Relaxed structures from a DFT study of an O vacancy near the interface of amorphous Al2O3 on amorphous InGaZnO4

They can include metastable forms and reference structures, such as a clean host or a free molecule. Learned potentials proposed many of the starting structures, and made any amorphous part.

A reaction's end (Al52Ga20H2In20O157Zn20, charge +2), relaxed in r2SCAN:
271
Lattice="11 0 0 0 11 0 0 0 25.6374" pbc="T T T"
Ga 8.364 3.697 0.251
O 7.518 9.4 0.261
O 0.255 9.903 0.267
In 2.54 3.897 0.466
Zn 6.835 0.172 0.565
Zn 3.613 0.451 0.704
H 5.508 7.694 0.784
In 3.52 7.526 0.941
O 8.992 5.285 1.026
O 5.772 3.04 1.14
Ga 5.624 4.9 1.065
In 10.946 6.099 1.098
O 1.391 7.674 1.068
In 9.369 9.045 1.114
O 3.877 5.466 1.178
O 3.09 2.174 1.608
O 9.088 2.614 1.567
Zn 10.992 2.856 1.645
O 0.448 0.949 1.737
O 3.387 9.599 1.657
Zn 1.484 9.602 1.827
O 5.562 0.248 2.093
O 0.957 4.445 2.147
O 9.737 7.445 2.546
Ga 5.779 1.978 2.59
O 6.379 5.523 2.634
O 8.872 10.473 2.63
Zn 8.388 5.812 2.859
H 5.473 6.991 2.871
Ga 10.464 0.263 3.108
O 4.866 7.612 3.349
Ga 2.902 1.981 3.412
Zn 8.839 2.877 3.458
O 0.494 9.673 3.51
In 4.468 9.922 3.453
O 1.319 6.71 3.67
O 7.161 1.972 3.789
O 4.648 2.652 3.898
Ga 1.426 4.836 3.927
Ga 10.909 7.875 3.933
Zn 5.17 4.76 4.012
O 2.975 0.292 4.075
O 9.227 4.584 4.185
O 1.662 2.931 4.323
Zn 3.16 7.008 4.342
O 10.008 1.46 4.421
In 7.838 0.088 4.505
O 3.311 5.077 4.503
O 6.169 9.82 4.629
Zn 1.751 10.071 4.997
O 3.209 8.772 5.074
O 7.997 6.964 5.154
In 6.221 7.899 5.264
Ga 5.776 2.395 5.522
O 6.236 4.212 5.532
Zn 0.112 2.739 5.606
O 10.832 7.987 5.733
O 0.865 4.784 5.802
O 9.048 10.12 5.88
In 8.309 4.992 5.975
O 6.923 1.139 6.21
In 2.806 3.878 6.279
O 4.91 6.72 6.289
O 4.183 2.19 6.551
Zn 0.387 6.379 6.712
O 1.058 10.603 6.747
In 8.951 8.194 6.757
Zn 2.791 0.805 7.099
O 1.497 2.408 7.142
O 9.757 2.531 7.108
In 3.754 8.225 7.086
In 10.019 0.413 7.172
O 9.529 6.18 7.414
O 4.213 10.297 7.378
Zn 5.632 5.257 7.455
O 6.934 8.674 7.525
O 1.798 7.522 7.659
In 6.402 10.801 7.718
O 7.45 4.423 7.809
Ga 0.905 9.146 7.892
O 3.942 4.391 7.958
O 8.383 0.297 8.524
In 8.023 2.512 8.509
O 10.179 8.893 8.489
Ga 4.357 2.651 8.557
O 6.013 1.846 8.697
In 0.251 3.051 8.755
Zn 8.587 5.487 9.044
O 3.323 1.081 9.12
O 10.9 0.959 9.247
O 4.192 8.261 9.165
O 5.89 6.044 9.297
Ga 3.91 10.156 9.319
O 1.958 9.665 9.372
O 9.459 3.8 9.638
In 6.319 8.097 9.565
Zn 2.213 7.566 9.702
O 5.766 10.309 9.819
Zn 1.599 0.477 10
O 1.637 3.895 10.013
Ga 9.968 7.938 10.121
O 8.28 7.109 10.154
O 4.474 3.392 10.383
Ga 4.675 5.248 10.403
O 0.437 6.917 10.416
In 9.336 0.216 10.498
Zn 6.029 1.288 10.58
O 7.92 1.764 10.669
O 3.165 6.345 10.826
Ga 2.823 2.997 11.189
O 9.742 9.357 11.304
O 2.078 1.383 11.588
In 1.177 5.321 11.64
In 9.129 3.073 11.711
O 3.42 9.362 11.777
Zn 7.459 6.398 11.977
Ga 4.238 7.489 11.985
O 5.92 8.427 12.019
O 5.402 5.892 12.052
O 5.182 1.185 12.264
O 10.959 3.651 12.311
O 10.069 1.003 12.409
Zn 5.038 10.284 12.424
O 8.112 4.694 12.456
O 2.778 4.163 12.586
Ga 0.851 1.253 12.923
Ga 9.801 8.946 13.122
O 8.314 7.778 13.253
Ga 2.286 9.127 13.264
Zn 4.318 4.837 13.449
O 0.541 8.291 13.403
O 3.225 7.384 13.489
O 0.526 5.63 13.648
Ga 5.962 2.012 13.673
O 7.829 2.21 13.727
Ga 6.7 8.448 13.825
O 1.498 10.764 13.808
O 5.872 3.814 13.998
Al 0.018 4.007 14.111
Al 7.713 4.116 14.077
O 6.276 10.211 14.083
O 0.69 2.343 14.36
Al 0.621 7.013 14.647
O 9.505 10.015 14.585
In 9.319 1.129 14.801
O 9.376 3.842 14.878
O 7.419 5.625 15.057
O 3.094 9.277 15.068
O 5.696 7.635 15.242
O 4.095 5.714 15.311
Al 3.612 7.543 15.305
O 5.327 1.47 15.365
O 10.188 7.297 15.619
Al 1.901 10.479 15.551
O 3.028 3.396 15.747
O 1.953 6.798 15.734
Al 6.187 10.957 15.685
Al 5.782 5.744 15.841
O 0.654 4.263 15.98
Al 2.427 5.056 16.037
Al 8.629 6.533 16.035
Al 1.351 2.516 16.063
Al 9.803 9.038 16.093
O 7.829 0.353 16.229
O 2.207 1.007 16.274
O 8.142 8.289 16.326
O 0.465 9.711 16.331
Al 4.569 2.79 16.364
O 10.473 1.901 16.545
Al 9.748 3.601 16.694
O 5.698 4.142 16.763
O 5.515 9.784 16.801
Al 6.481 8.245 16.939
O 8.905 5.197 17.203
O 8.026 2.869 17.261
O 3.926 7.696 17.269
O 6.611 6.416 17.389
Al 7.226 4.391 17.628
O 2.717 10.214 17.723
Al 7.873 1.205 17.778
O 2.483 5.218 17.811
Al 4.16 9.341 17.827
O 4.259 1.975 17.886
O 1.514 2.605 18.03
Al 0.981 9.626 18.039
Al 2.612 1.085 18.11
Al 2.69 6.89 18.289
O 10.307 3.561 18.499
O 1.345 7.986 18.535
O 10.146 9.132 18.473
O 6.448 0.591 18.633
Al 10.851 1.818 18.62
Al 1.155 4.319 18.658
O 6.705 8.529 18.718
O 0.822 0.225 18.825
O 9.28 0.865 18.777
O 0.128 5.774 18.929
Al 9.443 5.09 19.201
Al 7.191 6.824 19.154
Al 10.678 7.479 19.245
O 7.437 4.797 19.344
O 8.931 6.879 19.305
Al 5.076 1.58 19.434
O 4.526 9.396 19.622
Al 9.464 10.327 19.616
Al 6.355 10.025 19.761
O 3.31 0.956 19.863
O 3.447 6.749 19.891
O 1.929 4.235 20.334
O 0.433 1.943 20.435
O 5.918 2.886 20.435
O 5.942 6.446 20.38
O 7.973 10.178 20.465
Al 0.938 0.221 20.708
Al 4.815 7.814 20.684
Al 6.142 4.691 20.798
O 5.556 0.417 20.863
O 9.718 4.756 20.934
O 2.056 9.779 20.85
Al 3.719 10.543 20.889
O 0.058 7.533 20.982
Al 2.931 5.523 21.051
O 10.411 10.382 21.065
Al 1.298 3.013 21.464
O 6.15 8.839 21.472
Al 6.591 1.727 21.739
O 4.372 4.699 21.751
Al 0.003 5.825 21.781
Al 1.619 8.188 21.75
O 3.597 8.145 21.989
O 1.764 6.301 22.119
Al 7.588 9.638 22.093
O 8.236 2.395 22.2
O 7.145 4.896 22.349
Al 8.855 4.221 22.39
O 0.972 0.48 22.533
O 2.671 2.465 22.526
O 0.404 3.987 22.598
O 3.826 10.93 22.694
Al 4.119 3.382 22.911
Al 10.573 10.248 22.852
O 7.058 0.17 22.962
O 9.014 9.066 22.98
O 5.57 2.365 23.079
O 9.757 5.955 23.089
Al 2.445 0.839 23.315
O 0.715 8.866 23.257
Al 4.138 8.04 23.616
Al 5.357 10.923 23.591
Al 8.632 1.64 23.788
Al 6.588 5.763 23.79
Al 9.268 7.474 23.779
O 5.152 6.692 24.072
O 9.968 0.507 24.165
O 9.307 3.516 24.173
O 5.367 9.246 24.172
Al 0.098 3.896 24.292
O 7.611 7.129 24.318
O 4.092 3.515 24.682
O 2.795 8.164 24.705
O 2.168 0.482 24.988
Al 5.698 2.562 24.965
Al 0.993 8.426 24.988
O 5.153 0.798 25.12
O 7.479 1.924 25.134
O 6.679 4.561 25.128
Al 6.454 8.222 25.105
O 1.012 5.113 25.168
O 10.252 7.675 25.239
O 0.595 2.55 25.323
Al 0.446 0.719 25.503

A reaction's end (Al52Ga20H2In20O157Zn20, charge +2), relaxed in r2SCAN:
271
Lattice="11 0 0 0 11 0 0 0 25.6374" pbc="T T T"
O 7.488 9.396 0.225
O 0.195 9.943 0.225
Ga 8.382 3.684 0.301
In 2.535 3.934 0.466
Zn 6.753 0.123 0.624
Zn 3.551 0.513 0.698
H 7.352 6.827 0.927
O 8.943 5.287 1.124
O 3.891 5.48 1.12
In 10.909 6.109 1.123
In 3.352 7.524 1.142
O 1.278 7.741 1.121
In 9.361 9.047 1.095
O 5.767 3.074 1.226
Ga 5.631 4.936 1.24
H 6.814 7.271 1.223
O 3.056 2.219 1.618
O 9.124 2.605 1.606
O 3.299 9.742 1.573
Zn 0.025 2.853 1.692
O 0.423 0.92 1.761
Zn 1.423 9.798 1.819
O 0.96 4.468 2.14
O 5.587 0.216 2.183
O 9.685 7.466 2.542
Ga 5.795 1.955 2.64
O 8.832 10.479 2.571
O 6.371 5.457 2.875
Zn 8.513 5.745 3.046
O 4.453 7.653 2.952
Ga 10.399 0.258 3.152
Ga 2.857 1.984 3.425
In 4.355 9.846 3.436
Zn 8.851 2.757 3.522
O 0.447 9.685 3.513
O 1.21 6.697 3.653
O 7.201 1.862 3.785
O 4.621 2.599 3.925
Ga 1.374 4.84 3.947
Ga 10.845 7.909 3.935
O 2.928 0.29 4.065
Zn 5.07 4.612 4.143
O 1.621 2.958 4.315
O 9.359 4.427 4.275
Zn 3.037 7.049 4.278
In 6.117 7.305 4.336
O 6.161 9.36 4.349
In 7.595 10.844 4.376
O 10.071 1.402 4.529
O 3.252 5.113 4.532
O 7.991 6.788 4.997
Zn 1.699 10.095 5.016
O 3.126 8.78 5.078
Ga 5.674 2.289 5.589
Zn 0.068 2.842 5.61
O 6.253 4.059 5.579
O 10.718 8.014 5.725
O 0.84 4.842 5.832
O 8.907 10.074 5.787
O 6.602 0.808 6.03
In 8.337 4.881 6.016
O 5.079 6.729 6.088
In 2.744 3.961 6.353
O 4.07 2.233 6.573
Zn 0.346 6.458 6.725
In 8.78 8.165 6.697
O 0.974 10.648 6.733
In 9.919 0.461 6.95
In 3.964 8.237 6.961
Zn 2.71 0.831 7.117
O 1.429 2.465 7.144
O 9.664 2.596 7.069
Zn 5.652 5.333 7.421
O 9.469 6.192 7.389
O 4.183 10.32 7.362
O 1.849 7.573 7.57
O 7.425 4.439 7.848
O 7.012 8.714 7.782
In 6.393 10.761 7.789
Ga 0.892 9.161 7.864
O 3.966 4.45 7.97
O 8.389 0.369 8.438
Ga 4.338 2.673 8.536
O 10.169 8.863 8.452
O 6.009 1.865 8.624
In 8.022 2.548 8.565
In 0.22 3.055 8.771
O 3.285 1.123 9.095
Zn 8.56 5.516 9.053
O 4.21 8.251 9.085
O 10.884 0.992 9.239
O 5.902 6.055 9.301
Ga 3.858 10.142 9.27
O 1.946 9.685 9.352
Zn 2.26 7.506 9.571
O 9.451 3.819 9.665
In 6.318 8.095 9.668
O 5.658 10.374 9.895
Zn 1.576 0.493 9.983
O 1.644 3.896 10.004
Ga 9.991 7.93 10.079
O 8.316 7.077 10.22
In 9.339 0.204 10.429
O 4.491 3.379 10.374
Ga 4.689 5.243 10.388
O 0.47 6.91 10.368
Zn 5.974 1.353 10.554
O 7.899 1.739 10.666
O 3.179 6.344 10.796
Ga 2.828 2.992 11.178
O 9.739 9.357 11.271
O 2.082 1.38 11.583
In 1.179 5.322 11.615
In 9.128 3.038 11.724
O 3.415 9.338 11.773
Zn 7.501 6.372 11.99
Ga 4.219 7.48 11.976
O 5.918 8.426 11.988
O 5.407 5.892 12.053
O 5.167 1.212 12.267
O 10.965 3.634 12.308
Zn 5.051 10.301 12.315
O 10.057 0.997 12.395
O 8.111 4.66 12.475
O 2.786 4.166 12.572
Ga 0.84 1.262 12.903
Ga 9.798 8.954 13.086
O 8.309 7.784 13.261
Ga 2.286 9.127 13.252
Zn 4.323 4.84 13.442
O 0.537 8.291 13.39
O 3.226 7.375 13.495
O 0.532 5.622 13.633
Ga 5.952 2.011 13.679
O 7.823 2.203 13.747
Ga 6.688 8.456 13.804
O 1.489 10.766 13.792
O 5.867 3.813 14.029
Al 0.023 4.001 14.103
Al 7.713 4.101 14.097
O 6.263 10.213 14.066
O 0.68 2.329 14.366
Al 0.631 7.007 14.625
O 9.512 10.015 14.566
In 9.329 1.128 14.796
O 9.384 3.839 14.889
O 7.428 5.615 15.078
O 3.079 9.273 15.072
O 5.707 7.638 15.246
O 4.098 5.716 15.325
Al 3.607 7.543 15.307
O 5.327 1.469 15.377
Al 1.886 10.483 15.525
O 10.198 7.289 15.602
O 1.95 6.795 15.732
Al 6.188 10.951 15.67
O 3.031 3.395 15.76
Al 5.785 5.746 15.848
O 0.66 4.261 15.986
Al 2.431 5.06 16.049
Al 8.645 6.531 16.035
Al 1.357 2.514 16.065
Al 9.814 9.029 16.053
O 7.828 0.356 16.229
O 2.203 0.994 16.282
O 8.164 8.285 16.341
O 0.466 9.709 16.334
Al 4.579 2.796 16.368
O 10.483 1.904 16.561
Al 9.763 3.609 16.7
O 5.701 4.149 16.785
O 5.528 9.788 16.812
Al 6.498 8.249 16.939
O 8.921 5.208 17.223
O 8.035 2.883 17.275
O 3.934 7.699 17.288
O 6.614 6.423 17.406
Al 7.233 4.407 17.64
Al 7.879 1.213 17.772
O 2.487 5.228 17.828
Al 4.179 9.34 17.849
O 2.737 10.213 17.762
O 4.261 1.981 17.895
O 1.528 2.605 18.039
Al 0.993 9.617 18.039
Al 2.62 1.079 18.111
Al 2.713 6.894 18.322
O 10.325 3.571 18.508
O 10.171 9.128 18.502
Al 10.863 1.822 18.611
O 1.359 7.98 18.554
O 6.453 0.615 18.652
Al 1.172 4.317 18.678
O 6.72 8.543 18.725
O 0.833 0.219 18.829
O 9.29 0.874 18.771
O 0.15 5.77 19.007
Al 9.451 5.092 19.219
Al 7.201 6.839 19.165
O 8.943 6.882 19.324
Al 10.689 7.487 19.273
Al 5.075 1.597 19.441
O 7.434 4.809 19.364
Al 9.491 10.341 19.608
O 4.551 9.404 19.663
Al 6.373 10.041 19.758
O 3.323 0.962 19.88
O 3.468 6.771 19.935
O 0.452 1.943 20.43
O 1.965 4.232 20.354
O 5.967 6.473 20.419
O 5.902 2.919 20.457
O 7.991 10.217 20.452
Al 0.959 0.216 20.701
Al 4.841 7.835 20.748
Al 6.161 4.723 20.831
O 5.584 0.435 20.895
O 2.089 9.764 20.89
Al 3.735 10.562 20.912
O 9.696 4.75 20.953
O 0.06 7.543 21.015
Al 2.956 5.528 21.08
O 10.43 10.386 21.063
Al 1.306 3.009 21.47
O 6.198 8.861 21.508
Al 6.618 1.769 21.711
O 4.398 4.724 21.818
Al 0.03 5.798 21.754
Al 1.629 8.177 21.783
O 1.775 6.301 22.126
O 3.652 8.105 22.098
Al 7.628 9.701 22.079
O 8.223 2.458 22.21
Al 8.852 4.261 22.438
O 7.109 4.916 22.43
O 0.975 0.49 22.522
O 2.678 2.471 22.531
O 0.42 3.981 22.605
O 3.818 10.959 22.711
Al 4.135 3.354 22.919
Al 10.59 10.284 22.854
O 7.15 0.24 22.986
O 9.047 9.128 22.974
O 5.533 2.238 23.093
O 9.825 5.951 23.083
Al 2.429 0.857 23.319
O 0.714 8.863 23.281
Al 5.376 0.144 23.57
Al 9.387 7.511 23.688
Al 4.141 8.191 23.749
Al 8.559 1.617 23.776
Al 6.606 5.801 23.891
O 9.955 0.558 24.146
O 7.712 7.169 24.135
O 5.397 9.426 24.145
O 9.292 3.583 24.203
Al 0.084 3.936 24.3
O 5.316 6.971 24.413
O 4.119 3.533 24.677
O 2.791 8.184 24.82
Al 6.591 8.331 24.806
O 2.117 0.528 24.98
Al 0.973 8.455 25.033
Al 5.695 2.616 25.06
O 5.149 0.861 25.194
O 7.465 1.996 25.153
O 6.661 4.634 25.239
O 1.003 5.154 25.176
O 10.235 7.679 25.231
O 0.568 2.59 25.347
Al 0.392 0.765 25.492

A reaction's end (Al52Ga20H2In20O157Zn20, charge +2), relaxed in r2SCAN:
271
Lattice="11 0 0 0 11 0 0 0 25.6374" pbc="T T T"
Ga 8.353 3.78 0.305
O 7.567 9.434 0.258
O 0.282 9.918 0.259
In 2.488 3.876 0.447
Zn 6.882 0.199 0.581
Zn 3.611 0.468 0.694
H 5.603 7.576 0.726
Ga 5.487 4.844 0.885
O 5.806 3.03 1.121
O 8.976 5.345 1.141
O 3.799 5.449 1.145
In 10.962 6.132 1.136
In 3.551 7.555 1.06
O 1.399 7.705 1.119
In 9.416 9.086 1.103
O 3.094 2.187 1.607
O 9.065 2.642 1.566
O 3.366 9.676 1.613
O 0.429 0.966 1.741
Zn 10.966 2.871 1.665
Zn 1.478 9.64 1.839
O 5.593 0.237 2.096
O 0.936 4.453 2.166
Ga 5.774 1.969 2.58
O 6.215 5.538 2.558
H 5.721 6.415 2.601
O 9.76 7.524 2.556
O 8.877 10.496 2.624
Zn 8.54 5.907 3.007
Ga 10.46 0.283 3.134
O 4.687 7.605 3.122
Ga 2.876 1.991 3.408
In 4.439 9.898 3.426
Zn 8.827 2.845 3.473
O 0.509 9.714 3.536
O 1.243 6.71 3.687
O 7.155 1.946 3.779
O 4.633 2.651 3.879
Zn 5.049 4.673 4.025
Ga 1.379 4.841 3.956
Ga 10.9 7.942 3.965
O 2.99 0.307 4.071
O 9.287 4.525 4.221
Zn 3.091 7.062 4.243
O 1.656 2.947 4.338
O 10.022 1.474 4.445
In 7.766 0.025 4.472
O 3.255 5.125 4.536
O 6.169 9.676 4.554
In 6.133 7.663 4.792
O 7.983 6.868 4.931
Zn 1.771 10.122 5.024
O 3.18 8.782 5.085
Ga 5.755 2.377 5.526
O 6.25 4.185 5.461
Zn 0.09 2.764 5.619
O 0.83 4.8 5.834
O 10.759 8.011 5.757
O 9.007 10.123 5.862
In 8.29 4.952 5.967
O 6.833 1.049 6.158
O 5.027 6.748 6.249
In 2.773 3.92 6.319
O 4.158 2.23 6.546
Zn 0.344 6.414 6.716
In 8.858 8.215 6.758
O 1.039 10.626 6.754
In 3.849 8.241 7.038
In 9.998 0.417 7.149
Zn 2.78 0.831 7.114
O 1.477 2.43 7.15
O 9.728 2.54 7.112
O 9.441 6.206 7.369
O 4.216 10.322 7.376
Zn 5.639 5.317 7.479
O 1.832 7.534 7.612
O 7 8.709 7.7
O 7.415 4.412 7.793
In 6.404 10.786 7.754
Ga 0.917 9.141 7.874
O 3.958 4.427 7.962
O 8.384 0.323 8.521
In 8.023 2.524 8.536
Ga 4.362 2.672 8.548
O 10.191 8.883 8.474
O 6.016 1.858 8.678
In 0.237 3.057 8.768
Zn 8.531 5.506 9.036
O 3.312 1.113 9.109
O 4.212 8.26 9.131
O 10.891 0.972 9.25
O 5.928 6.045 9.336
Ga 3.896 10.157 9.305
O 1.968 9.675 9.358
O 9.443 3.826 9.635
Zn 2.253 7.537 9.643
In 6.331 8.112 9.642
O 5.715 10.351 9.871
Zn 1.594 0.482 9.988
O 1.645 3.896 10.005
Ga 9.992 7.937 10.108
O 8.315 7.094 10.191
O 4.488 3.389 10.381
Ga 4.701 5.244 10.429
O 0.47 6.918 10.387
In 9.336 0.217 10.498
Zn 6.006 1.325 10.581
O 7.913 1.765 10.679
O 3.188 6.346 10.816
Ga 2.828 2.99 11.18
O 9.756 9.358 11.296
O 2.079 1.378 11.582
In 1.192 5.328 11.631
In 9.135 3.072 11.713
O 3.423 9.347 11.785
Zn 7.488 6.388 11.99
Ga 4.237 7.486 11.992
O 5.929 8.426 11.996
O 5.412 5.895 12.078
O 5.169 1.201 12.272
O 10.965 3.659 12.298
O 10.073 1.008 12.415
Zn 5.046 10.294 12.382
O 8.107 4.676 12.463
O 2.792 4.164 12.571
Ga 0.861 1.245 12.925
Ga 9.81 8.942 13.111
O 8.317 7.781 13.254
Ga 2.291 9.121 13.27
O 0.546 8.283 13.401
Zn 4.318 4.833 13.461
O 3.228 7.372 13.497
O 0.548 5.624 13.645
Ga 5.956 2.01 13.684
O 7.824 2.201 13.736
Ga 6.702 8.449 13.818
O 1.502 10.758 13.814
O 5.872 3.811 14.017
Al 0.032 4.003 14.102
Al 7.717 4.102 14.086
O 6.272 10.209 14.072
O 0.726 2.353 14.349
Al 0.631 7.005 14.646
O 9.513 10.012 14.573
In 9.317 1.124 14.8
O 9.391 3.83 14.87
O 7.431 5.615 15.062
O 3.094 9.267 15.073
O 5.706 7.629 15.237
O 4.101 5.709 15.322
Al 3.617 7.535 15.312
O 5.33 1.463 15.376
O 10.194 7.289 15.611
Al 1.907 10.472 15.558
O 1.957 6.791 15.742
Al 6.19 10.947 15.681
O 3.038 3.392 15.756
Al 5.792 5.735 15.842
O 0.66 4.257 15.986
Al 2.433 5.051 16.048
Al 8.636 6.528 16.039
Al 1.363 2.51 16.061
Al 9.81 9.032 16.072
O 7.834 0.34 16.226
O 2.219 1.001 16.277
O 8.154 8.287 16.326
O 0.466 9.706 16.336
Al 4.578 2.784 16.375
O 10.488 1.893 16.533
Al 9.768 3.595 16.687
O 5.708 4.136 16.773
O 5.52 9.774 16.799
Al 6.493 8.241 16.938
O 8.042 2.857 17.25
O 8.919 5.189 17.202
O 3.935 7.686 17.273
O 6.627 6.414 17.384
Al 7.243 4.378 17.623
O 2.725 10.204 17.725
Al 7.884 1.194 17.775
O 2.491 5.209 17.822
Al 4.168 9.33 17.832
O 4.268 1.969 17.898
O 1.522 2.599 18.032
Al 0.985 9.617 18.044
Al 2.619 1.077 18.115
Al 2.699 6.883 18.296
O 10.316 3.554 18.497
O 1.355 7.978 18.538
O 10.163 9.127 18.498
O 6.461 0.578 18.631
Al 10.863 1.812 18.624
Al 1.16 4.311 18.665
O 6.72 8.524 18.716
O 0.835 0.22 18.825
O 9.292 0.859 18.777
O 0.137 5.77 18.933
Al 9.452 5.086 19.195
Al 7.199 6.818 19.153
O 7.45 4.785 19.338
O 8.94 6.873 19.31
Al 10.688 7.476 19.253
Al 5.093 1.569 19.441
O 4.535 9.378 19.627
Al 9.478 10.326 19.627
Al 6.366 10.013 19.762
O 3.309 0.95 19.872
O 3.447 6.745 19.903
O 1.921 4.226 20.348
O 0.444 1.936 20.437
O 5.954 2.859 20.444
O 5.949 6.43 20.374
O 7.984 10.175 20.472
Al 0.96 0.214 20.704
Al 4.822 7.797 20.701
Al 6.157 4.67 20.789
O 5.555 0.399 20.856
O 9.732 4.755 20.93
O 2.072 9.766 20.855
Al 3.734 10.534 20.889
O 0.076 7.529 20.993
Al 2.939 5.507 21.051
O 10.429 10.383 21.075
Al 1.301 3 21.481
O 6.166 8.819 21.471
O 4.384 4.674 21.722
Al 6.602 1.692 21.768
Al 0.012 5.823 21.777
Al 1.644 8.179 21.762
O 3.606 8.124 22.017
O 1.773 6.277 22.132
Al 7.601 9.623 22.095
O 8.262 2.371 22.235
O 7.178 4.879 22.328
Al 8.877 4.202 22.38
O 0.997 0.486 22.528
O 2.687 2.486 22.556
O 0.371 3.953 22.61
O 3.836 10.914 22.698
Al 4.144 3.403 22.93
Al 10.603 10.252 22.859
O 7.014 0.124 22.957
O 9.041 9.076 22.99
O 5.594 2.392 23.086
O 9.775 5.952 23.098
Al 2.469 0.846 23.31
O 0.752 8.867 23.275
Al 4.138 7.922 23.646
Al 5.349 10.817 23.607
Al 8.69 1.693 23.842
Al 6.616 5.758 23.753
Al 9.291 7.479 23.779
O 5.102 6.524 23.988
O 10.007 0.531 24.184
O 9.295 3.538 24.223
O 5.367 9.148 24.191
Al 0.082 3.928 24.306
O 7.61 7.145 24.281
O 4.135 3.52 24.718
O 2.824 8.099 24.763
Al 5.717 2.486 24.945
O 2.172 0.521 24.983
Al 1.032 8.415 25.009
O 5.153 0.748 25.105
O 7.485 1.885 25.141
O 6.734 4.588 25.126
Al 6.525 8.242 25.146
O 0.984 5.145 25.18
O 10.27 7.679 25.247
O 0.605 2.585 25.343
Al 0.459 0.741 25.505
